Relaxed surfaces of Cr5S8 (C2/m)

Miller indices refer to the conventional cell with roughly a = 17.7 Å, b = 3.4 Å, c = 8.4 Å, beta = 104.6°. A slab's termination, or an adsorbate's site, needn't be the most stable one. Unless it was free, the lattice is the bulk crystal's, which may come from another functional.

A (20-1) slab (10 Cr and 16 S atoms, net moment 28 μB), relaxed in r2SCAN:
26
Lattice="3.4477 0 0 1.7239 10.7516 0 0 0 26.0422" pbc="T T F"
S 1.724 2.312 7.162
S 3.448 9.785 7.321
Cr 3.448 0.776 7.409
S 1.724 6.939 8.461
Cr 1.724 9.188 9.078
Cr 1.724 2.492 9.617
S 3.448 4.123 9.575
S 3.448 0.851 9.662
Cr 3.448 6.541 9.974
S 3.448 8.784 10.59
S 1.724 6.004 11.745
Cr 3.448 4.163 11.949
S 1.724 2.608 12
S 3.448 8.143 14.042
Cr 1.724 6.589 14.093
S 3.448 4.748 14.297
S 1.724 1.968 15.452
Cr 1.724 4.211 16.068
Cr 3.448 8.259 16.425
S 1.724 9.901 16.381
S 1.724 6.629 16.467
Cr 3.448 1.564 16.964
S 3.448 3.813 17.581
Cr 1.724 9.976 18.633
S 1.724 0.966 18.721
S 3.448 8.44 18.88

A (312) slab (25 Cr and 40 S atoms, net moment 70 μB), relaxed in r2SCAN:
65
Lattice="10.334 0 0 -1.6149 10.8828 0 0 0 25.6645" pbc="T T F"
S 0.663 4.605 6.984
S 8.482 1.111 7.993
S 3.531 8.89 7.959
S 5.155 1.034 8.09
S 1.704 1.188 8.181
Cr 0.286 6.375 8.214
S 0.058 8.713 8.152
Cr 8.588 10.491 8.248
S 7.076 8.752 8.255
Cr 5.265 10.238 8.384
Cr 1.86 10.334 8.467
Cr 1.599 3.605 8.835
S 8.816 5.904 9.416
S 1.817 5.814 9.71
Cr 8.664 8.159 10.052
Cr 8.43 1.497 10.32
S 6.766 3.092 10.296
Cr 5.119 1.346 10.408
S 3.336 2.961 10.436
S -0.011 3.024 10.482
S 5.242 10.613 10.608
S 8.633 10.569 10.579
Cr 1.772 1.198 10.695
S 1.857 10.491 10.698
Cr 0.023 5.46 11.189
S -0.076 7.713 11.748
S 7.008 7.774 11.661
Cr 6.871 9.986 12.338
Cr 6.705 3.405 12.595
S 5.013 4.984 12.653
S 8.488 1.572 12.823
S 5.148 1.663 12.793
Cr 3.377 3.237 12.832
S 8.601 4.902 12.842
S 1.606 4.811 12.872
S 1.742 1.489 13.012
Cr 0.049 3.068 13.069
Cr 8.602 7.37 13.326
S 5.216 9.643 13.916
S 8.466 9.582 14.003
Cr 6.732 1.013 14.476
Cr 4.982 5.275 14.969
S 3.282 6.865 14.966
S -0.103 6.743 15.056
S 6.84 6.788 15.085
S 6.766 3.449 15.182
S 3.419 3.513 15.229
Cr 8.658 4.976 15.345
Cr 1.636 5.127 15.256
S -0.012 3.381 15.369
Cr 6.81 9.197 15.612
S 4.937 0.659 15.954
S 8.272 0.569 16.249
Cr 5.155 2.868 16.83
Cr 3.279 7.022 17.198
Cr -0.126 7.118 17.281
Cr 6.886 6.866 17.416
S 8.398 8.605 17.41
Cr 6.468 0.099 17.451
S 5.05 5.285 17.483
S 5.082 8.643 17.513
S 1.599 5.44 17.574
S 8.607 5.363 17.671
S 1.608 8.466 17.706
S 6.092 1.868 18.68

A (201) slab (10 Cr and 16 S atoms, net moment 28 μB), relaxed in r2SCAN:
26
Lattice="3.4477 0 0 1.7239 13.8378 0 0 0 23.6449" pbc="T T F"
S 1.724 7.427 7.215
S 1.724 3.349 7.575
Cr 3.448 8.946 7.944
S 1.724 10.539 8.115
Cr 1.724 5.466 8.297
S 3.448 0.588 9.086
Cr 3.448 2.966 9.2
S 3.448 5.38 9.701
S 3.448 8.626 10.175
Cr 1.724 10.178 10.47
Cr 1.724 0.433 10.655
S 1.724 2.763 10.818
S 3.448 11.893 11.064
S 3.448 0.525 12.581
S 1.724 9.655 12.827
Cr 1.724 11.985 12.99
Cr 1.724 2.239 13.174
S 3.448 3.792 13.47
S 3.448 7.038 13.944
Cr 3.448 9.451 14.445
S 3.448 11.829 14.559
Cr 1.724 6.951 15.348
S 1.724 1.879 15.53
Cr 3.448 3.472 15.701
S 1.724 9.069 16.069
S 1.724 4.991 16.43

A (31-1) slab (20 Cr and 32 S atoms, net moment 56 μB), relaxed in r2SCAN:
52
Lattice="9.2403 0 0 -3.9828 9.5356 0 0 0 25.5972" pbc="T T F"
S 3.087 1.234 7.118
S 1.556 4.467 7.246
S 0.315 7.392 7.16
Cr -0.567 5.249 7.982
S 7.609 3.31 8.16
Cr 0.37 9.37 8.372
Cr 2.854 2.975 8.503
S 6.599 6.245 8.532
Cr 1.902 6.422 8.538
Cr 5.844 4.152 9.247
S 4.794 1.998 9.533
S 2.277 8.492 9.544
S 3.563 5.066 9.686
S 1.434 2.342 10.137
S 0.302 5.689 10.099
S -0.985 8.837 10.115
Cr -1.926 6.686 10.712
Cr 3.299 1.344 11.291
Cr 0.841 7.914 11.322
Cr 1.774 4.278 11.374
S 6.579 4.554 11.353
S 5.326 7.621 11.421
Cr 4.542 5.495 12.007
S 5.084 0.316 12.531
S 3.557 3.332 12.555
S 2.294 6.433 12.622
S 1.824 0.665 13.042
S -0.896 7.1 12.975
S 0.297 3.681 13.067
Cr -3.144 8.038 13.59
S 5.312 5.912 14.176
S 4.059 8.979 14.244
Cr -0.376 9.255 14.223
Cr 2.082 2.653 14.307
Cr 0.557 5.62 14.275
Cr 3.324 6.847 14.885
S 3.947 1.656 15.461
S 2.384 4.696 15.483
S 1.096 7.844 15.498
S -2.165 8.467 15.911
S 0.587 2 16.064
S -0.879 5.041 16.053
Cr 4.795 9.381 16.35
Cr 2.527 1.023 17.094
Cr -0.504 7.111 17.059
S 4.04 7.289 17.065
Cr 1.029 4.163 17.225
S 7.013 0.687 17.438
Cr 1.965 8.284 17.615
S 1.084 6.141 18.437
S -0.158 9.067 18.351
S 2.294 2.763 18.479

A (40-3) slab (20 Cr and 32 S atoms, net moment 56 μB), relaxed in r2SCAN:
52
Lattice="3.4477 0 0 1.7239 28.0488 0 0 0 26.8971" pbc="T T F"
S 1.724 18.408 7.146
S 1.724 23.688 7.574
Cr 3.448 16.98 7.776
S 1.724 15.28 8.166
Cr 3.448 23.133 8.864
S 3.448 20.796 9.012
Cr 1.724 19.204 9.472
S 3.448 8.041 9.863
S 3.448 17.648 9.935
S 3.448 12.832 9.995
Cr 3.448 15.163 10.016
Cr 1.724 6.615 10.487
S 1.724 23.179 10.692
S 3.448 4.913 10.844
Cr 3.448 21.419 11.337
Cr 1.724 12.832 11.559
S 1.724 15.158 11.585
S 1.724 19.922 11.742
S 1.724 10.389 11.759
Cr 3.448 8.817 12.198
S 3.448 25.758 12.416
S 1.724 2.463 12.623
Cr 1.724 4.786 12.705
S 1.724 7.247 12.65
Cr 1.724 24.262 12.858
S 3.448 12.738 13.415
S 3.448 22.52 13.483
Cr 1.724 10.996 14.04
Cr 3.448 2.422 14.192
S 1.724 28.011 14.247
S 3.448 4.746 14.274
S 3.448 9.5 14.482
Cr 3.448 26.441 14.699
S 1.724 24.868 15.139
S 1.724 15.336 15.155
S 1.724 20.099 15.313
Cr 1.724 22.426 15.339
Cr 3.448 13.839 15.56
S 1.724 2.295 16.053
S 1.724 12.078 16.205
Cr 3.448 0.594 16.41
Cr 3.448 20.095 16.881
S 3.448 22.426 16.902
S 3.448 17.609 16.962
S 3.448 27.216 17.035
Cr 1.724 16.053 17.425
S 3.448 14.462 17.885
Cr 3.448 12.125 18.033
S 1.724 19.977 18.732
Cr 3.448 18.277 19.121
S 1.724 11.57 19.324
S 1.724 16.85 19.751

A (111) slab (20 Cr and 32 S atoms, net moment 56 μB), relaxed in r2SCAN:
52
Lattice="9.1114 0 0 1.4299 9.1289 0 0 0 25.9346" pbc="T T F"
S 2.805 1.089 7.241
S 1.719 4.359 7.236
S 5.274 6.902 7.176
Cr 3.252 5.99 7.607
S 1.908 7.624 8.124
Cr 5.743 8.971 8.305
S 7.481 4.615 8.377
Cr 9.352 5.845 8.378
Cr 3.174 2.894 8.52
S 7.885 7.725 9.052
S 5.083 1.808 9.347
Cr 6.166 6.149 9.331
S 3.985 5.075 9.55
S 4.664 8.304 10.251
S 2.015 2.399 10.413
Cr 2.535 7.207 10.377
S 9.907 5.635 10.589
S 10.371 8.918 11.19
Cr 3.901 1.298 11.315
Cr 8.509 7.41 11.369
Cr 2.604 4.326 11.564
S 6.683 5.892 11.605
S 5.754 0.013 12.285
S 4.463 3.244 12.471
Cr 5.422 7.603 12.531
S 3.253 6.508 12.61
S 2.597 0.514 13.325
Cr 1.858 8.547 13.404
S 1.387 3.777 13.464
S 9.208 7.009 13.649
S 8.278 1.13 14.329
Cr 3.246 2.695 14.371
Cr 1.949 5.723 14.62
Cr 7.882 8.74 14.565
S 6.02 7.232 14.744
S 5.054 1.386 15.345
S 3.835 4.622 15.522
Cr 4.745 8.944 15.558
S 2.616 7.846 15.684
S 1.865 1.947 16.385
Cr 8.795 0.873 16.604
S 9.878 5.213 16.588
S 8.506 8.426 16.883
Cr 2.676 4.128 17.415
Cr 5.609 1.176 17.556
S 7.48 2.407 17.557
Cr 1.537 7.179 17.629
S 5.372 8.527 17.81
Cr 2.598 1.031 18.328
S 4.131 2.662 18.699
S 3.045 5.932 18.693
S 0.576 0.12 18.758

A (511) slab (25 Cr and 40 S atoms, net moment 70 μB), relaxed in r2SCAN:
65
Lattice="9.2403 0 0 1.1628 12.3687 0 0 0 26.1697" pbc="T T F"
S 1.375 1.582 7.189
S 5.696 9.558 7.222
S 9.171 10.608 7.742
Cr 0.058 0.079 8.095
S 7.862 1.648 8.634
Cr 0.509 3.186 8.643
S 2.06 4.989 8.56
Cr 4.383 8.743 8.748
Cr 7.087 10.192 8.955
S 8.094 4.812 9.134
Cr 9.696 6.456 9.223
S 2.153 8.31 9.157
S 5.136 6.753 9.386
S 8.132 8.264 9.945
S 2.087 11.891 10.041
Cr 9.883 10.037 10.071
S 5.187 9.981 10.383
Cr 3.111 6.314 10.495
Cr 8.407 1.041 10.831
S 8.101 11.511 10.765
S 0.836 2.746 10.872
Cr 5.957 7.956 11.285
Cr 8.315 4.245 11.434
S 6.739 2.544 11.517
S 0.884 6.075 11.511
S 3.872 4.418 11.622
S 6.904 5.957 12.349
S 3.919 7.576 12.325
S 0.97 9.545 12.35
Cr 8.716 7.788 12.433
Cr 1.88 4.038 12.726
S 8.816 0.503 13.106
S 6.956 9.224 13.064
Cr 8.468 11.048 13.085
Cr 4.652 5.689 13.443
Cr 7.056 1.939 13.736
S 5.562 0.182 13.82
S 2.613 2.151 13.845
S 8.868 3.77 13.82
S 2.66 5.309 14.548
S 5.649 3.652 14.659
Cr 7.458 5.482 14.736
S 9.034 7.183 14.653
Cr 0.575 1.77 14.885
S 5.696 6.98 15.298
Cr 7.366 8.686 15.338
S 8.834 10.585 15.405
Cr 3.421 3.413 15.674
S 2.508 12.114 15.787
S 5.608 10.204 16.129
Cr 7.053 12.059 16.098
S 7.64 1.462 16.224
S 1.396 2.974 16.783
Cr 6.077 3.271 16.947
S 4.379 1.417 17.013
S 7.679 4.915 17.036
Cr 9.848 11.904 17.215
Cr 2.149 0.984 17.422
Cr 6.023 6.541 17.527
S 7.91 8.078 17.536
S 4.472 4.738 17.61
Cr 6.475 9.647 18.075
S 7.764 11.488 18.428
S 0.837 0.169 18.948
S 5.157 8.145 18.981

A (203) slab (25 Cr and 40 S atoms, net moment 70 μB), relaxed in r2SCAN:
65
Lattice="3.4477 0 0 1.7239 30.1288 0 0 0 28.2195" pbc="T T F"
S 1.724 29.477 6.722
S 3.448 7.691 7.97
Cr 3.448 30.111 7.975
S 1.724 4.558 8.267
S 3.448 1.426 9.1
Cr 1.724 6.691 9.321
S 3.448 11.533 9.255
S 3.448 20.5 9.394
Cr 3.448 9.315 9.487
Cr 3.448 3.794 9.659
S 3.448 28.718 9.858
Cr 1.724 12.625 10.533
S 1.724 25.744 10.495
Cr 1.724 21.252 10.588
S 3.448 5.87 10.725
S 1.724 8.694 10.745
Cr 1.724 0.766 10.884
S 3.448 14.027 11.294
S 1.724 3.121 11.409
Cr 1.724 28.017 11.351
S 3.448 22.764 11.621
Cr 3.448 25.169 11.939
S 3.448 0.117 12.287
S 1.724 11.47 12.479
S 1.724 20.015 12.576
Cr 3.448 4.457 12.705
S 3.448 27.343 12.831
Cr 3.448 12.798 13.331
S 3.448 17.136 13.329
Cr 1.724 22.248 13.439
S 1.724 5.693 13.684
S 1.724 24.635 13.764
Cr 3.448 19.421 14.11
S 3.448 3.021 14.536
S 1.724 14.208 14.455
Cr 1.724 16.595 14.78
S 3.448 21.706 14.891
Cr 3.448 26.045 14.889
S 3.448 11.499 15.389
Cr 1.724 4.257 15.514
S 1.724 18.828 15.644
S 1.724 27.372 15.741
S 1.724 8.597 15.933
Cr 3.448 13.674 16.28
S 3.448 16.079 16.598
S 3.448 5.593 16.81
Cr 1.724 10.825 16.869
S 3.448 24.816 16.926
Cr 3.448 7.948 17.335
S 3.448 0.02 17.474
S 1.724 2.844 17.495
Cr 1.724 17.591 17.631
S 1.724 13.098 17.724
Cr 1.724 26.218 17.686
S 3.448 10.125 18.361
Cr 1.724 4.92 18.561
Cr 3.448 29.528 18.733
S 3.448 18.343 18.825
Cr 3.448 2.023 18.898
S 3.448 27.31 18.965
S 1.724 7.288 19.119
S 3.448 4.156 19.952
S 1.724 1.023 20.25
Cr 3.448 8.732 20.244
S 1.724 9.366 21.497

A (11-1) slab (20 Cr and 32 S atoms, net moment 56 μB), relaxed in r2SCAN with the first 21 atoms held:
52
Lattice="9.1114 0 0 2.7345 8.8264 0 0 0 27.6101" pbc="T T F"
Cr 5.853 0.164 11.22
S 10.431 7.375 11.423
S 3.372 4.885 11.898
Cr 5.215 3.269 12.101
S 7.079 1.872 12.221
Cr 8.654 6.061 12.259
S 4.552 7.982 12.409
S 6.503 5.239 12.995
Cr 2.672 6.702 13.253
S 7.952 8.166 13.512
S 9.903 5.423 14.098
Cr 5.801 7.344 14.248
S 4.641 2.707 14.286
Cr 6.506 1.309 14.406
S 11.083 8.52 14.609
S 4.024 6.03 15.084
Cr 5.867 4.414 15.287
S 7.732 3.016 15.407
Cr 9.306 7.205 15.445
S 2.47 0.3 15.595
S 7.155 6.384 16.181
S 6.626 5.857 7.214
S 3.518 0.551 7.718
S 9.668 6.252 8.113
Cr 7.78 7.814 8.196
S 2.964 3.862 8.322
Cr 4.712 5.248 8.277
S 6.384 0.735 9.008
Cr 4.483 2.126 8.966
Cr 7.924 5.175 9.126
S 3.936 6.994 9.31
S 5.903 4.062 9.817
Cr 2.028 5.585 9.902
S 7.245 7.079 10.343
S 9.3 4.34 10.781
S 3.963 1.565 11.11
Cr 5.156 6.202 11.165
Cr 3.338 7.815 16.4
S 5.839 0.506 16.819
S 10.586 6.516 17.252
Cr 7.179 2.502 17.529
S 5.328 3.873 17.504
Cr 6.423 8.452 17.562
S 8.95 0.865 17.669
Cr 6.775 5.583 18.33
S 4.614 7.019 18.302
Cr 9.909 8.246 18.536
S 8.274 4.003 18.766
Cr 1.081 0.021 19.291
S 2.951 1.078 19.292
S 7.84 7.422 19.299
S 11.186 8.3 20.48

A (310) slab (20 Cr and 32 S atoms, net moment 56 μB), relaxed in r2SCAN:
52
Lattice="8.573 0 0 -2.213 10.0942 0 0 0 26.0516" pbc="T T F"
S 7.729 0.573 7.178
S 3.73 4.332 7.658
S 3.099 7.869 7.711
S 4.477 0.851 7.796
Cr 2.359 5.87 8.578
Cr 1.298 8.978 8.621
Cr 0.057 1.638 8.779
Cr 3.146 2.477 8.764
Cr 4.147 9.774 8.881
S 1.083 3.655 9.17
S 0.312 6.944 9.206
S 1.803 0.397 9.523
S 5.577 8.323 10.093
S 7.09 1.458 10.305
S 3.074 5.93 10.723
S 2.399 9.256 10.682
S 3.992 2.668 10.847
Cr 0.053 0.008 11.357
Cr 1.141 7.119 11.421
Cr 2.042 3.896 11.463
Cr 3.055 0.708 11.705
Cr 4.104 7.836 11.832
S 0.163 5.176 12.216
S 1.166 1.898 12.419
S -0.404 8.719 12.434
S 5.589 6.489 13.005
S 4.917 9.663 13.046
S 2.981 4.16 13.632
S 2.338 7.433 13.618
S 3.984 0.881 13.835
Cr 6.403 8.316 14.219
Cr 1.092 5.35 14.347
Cr 2.104 2.162 14.589
Cr 0.793 9.033 14.63
Cr 4.094 6.049 14.694
S 0.155 3.39 15.205
S 1.073 0.128 15.328
S -0.465 6.896 15.37
S 5.63 4.599 15.747
S 4.93 7.828 15.958
S 2.344 5.661 16.529
S 1.622 9.208 16.846
S 3.064 2.403 16.882
Cr 6.36 6.378 17.17
Cr 1.001 3.58 17.288
Cr 4.09 4.419 17.273
Cr 0.636 7.174 17.43
Cr 1.788 0.187 17.473
S -0.33 5.207 18.256
S -1.165 8.283 18.341
S 0.417 1.725 18.393
S 4.991 5.485 18.874

A (10-1) slab (15 Cr and 24 S atoms, net moment 42 μB), relaxed in r2SCAN:
39
Lattice="3.4477 0 0 0 17.8267 0 0 0 28.0208" pbc="T T F"
S 0 11.068 7.307
S 0 5.785 7.677
Cr 1.724 4.469 8.515
Cr 1.724 10.716 8.668
S 0 2.845 9.149
S 1.724 8.427 9.159
Cr 0 6.921 9.855
S 0 11.043 10.471
S 1.724 5.45 10.551
Cr 1.724 2.996 10.997
S 1.724 0.686 11.306
Cr 1.724 9.396 11.363
S 1.724 13.856 11.8
S 0 7.976 11.988
Cr 0 12.451 12.451
S 0 3.211 12.551
Cr 0 0.903 12.856
S 1.724 10.797 13.317
S 0 16.342 13.391
Cr 1.724 14.835 14.01
S 0 13.328 14.63
S 1.724 1.047 14.704
Cr 0 10.941 15.165
S 0 8.633 15.469
Cr 0 17.22 15.57
S 0 3.868 16.033
S 1.724 15.814 16.221
Cr 1.724 2.448 16.657
S 1.724 11.157 16.715
Cr 1.724 8.848 17.024
S 1.724 6.394 17.47
S 0 0.801 17.55
Cr 0 4.923 18.165
S 1.724 3.417 18.861
S 0 8.999 18.872
Cr 1.724 1.128 19.353
Cr 1.724 7.375 19.506
S 0 6.059 20.344
S 0 0.776 20.713

A (112) slab (25 Cr and 40 S atoms, net moment 70 μB), relaxed in r2SCAN with the first 26 atoms held:
65
Lattice="9.1114 0 0 0.7776 10.9744 0 0 0 27.4779" pbc="T T F"
Cr 3.963 0.595 11.449
Cr 1.953 8.123 11.396
S 2.608 2.75 11.563
S 2.589 10.525 11.803
Cr 0.457 1.706 11.917
Cr 3.244 5.152 11.97
S 8.32 3.621 12.265
S 3.818 7.331 12.554
S 7.792 0.332 12.651
Cr 6.44 2.256 12.964
S 5.087 4.181 13.278
S 0.727 8.156 13.374
S 4.559 0.892 13.663
Cr 3.31 2.807 14.011
Cr 1.301 10.335 13.958
S 1.956 4.963 14.125
S 1.159 1.763 14.366
Cr 8.917 3.918 14.479
Cr 2.592 7.364 14.533
S 7.667 5.833 14.827
S 3.166 9.544 15.116
S 7.14 2.544 15.213
Cr 5.787 4.469 15.527
S 4.435 6.393 15.84
S 9.187 10.368 15.937
S 3.907 3.105 16.226
S 1.07 9.663 7.161
S 6.643 7.894 7.847
S 2.418 4.035 8.016
S 6.342 0.057 8.149
Cr 8.326 9.208 8.088
Cr 5.368 9.59 8.868
S 3.204 0.566 8.969
Cr 2.798 5.996 8.99
S 3.299 8.332 9.213
Cr 1.871 10.392 9.337
Cr 3.772 2.949 9.495
S 8.991 1.384 9.695
S 4.57 5.101 10.051
S 9.114 9.077 10.157
Cr 7.082 0.12 10.418
S 5.717 2.022 10.698
S 1.394 5.949 10.748
S 6.008 9.689 11.044
Cr 8.947 1.577 16.434
Cr 2.682 5.026 16.568
S 1.278 7.176 16.677
S 0.522 3.927 16.972
Cr 8.307 6.038 17.01
Cr 1.944 9.544 17.082
S 7.087 8.014 17.348
S 1.631 0.761 17.758
S 6.47 4.778 17.815
Cr 5.121 6.855 18.189
S 7.528 1.563 18.316
S 3.626 8.675 18.548
S 3.28 5.444 18.811
Cr 8.334 3.674 18.948
Cr 1.871 7.257 18.929
Cr 0.143 0.656 19.419
Cr 7.793 7.856 19.416
S 9.027 5.974 19.535
S 9.618 9.283 19.575
S 5.963 7.427 20.379
S 0.468 2.539 20.511
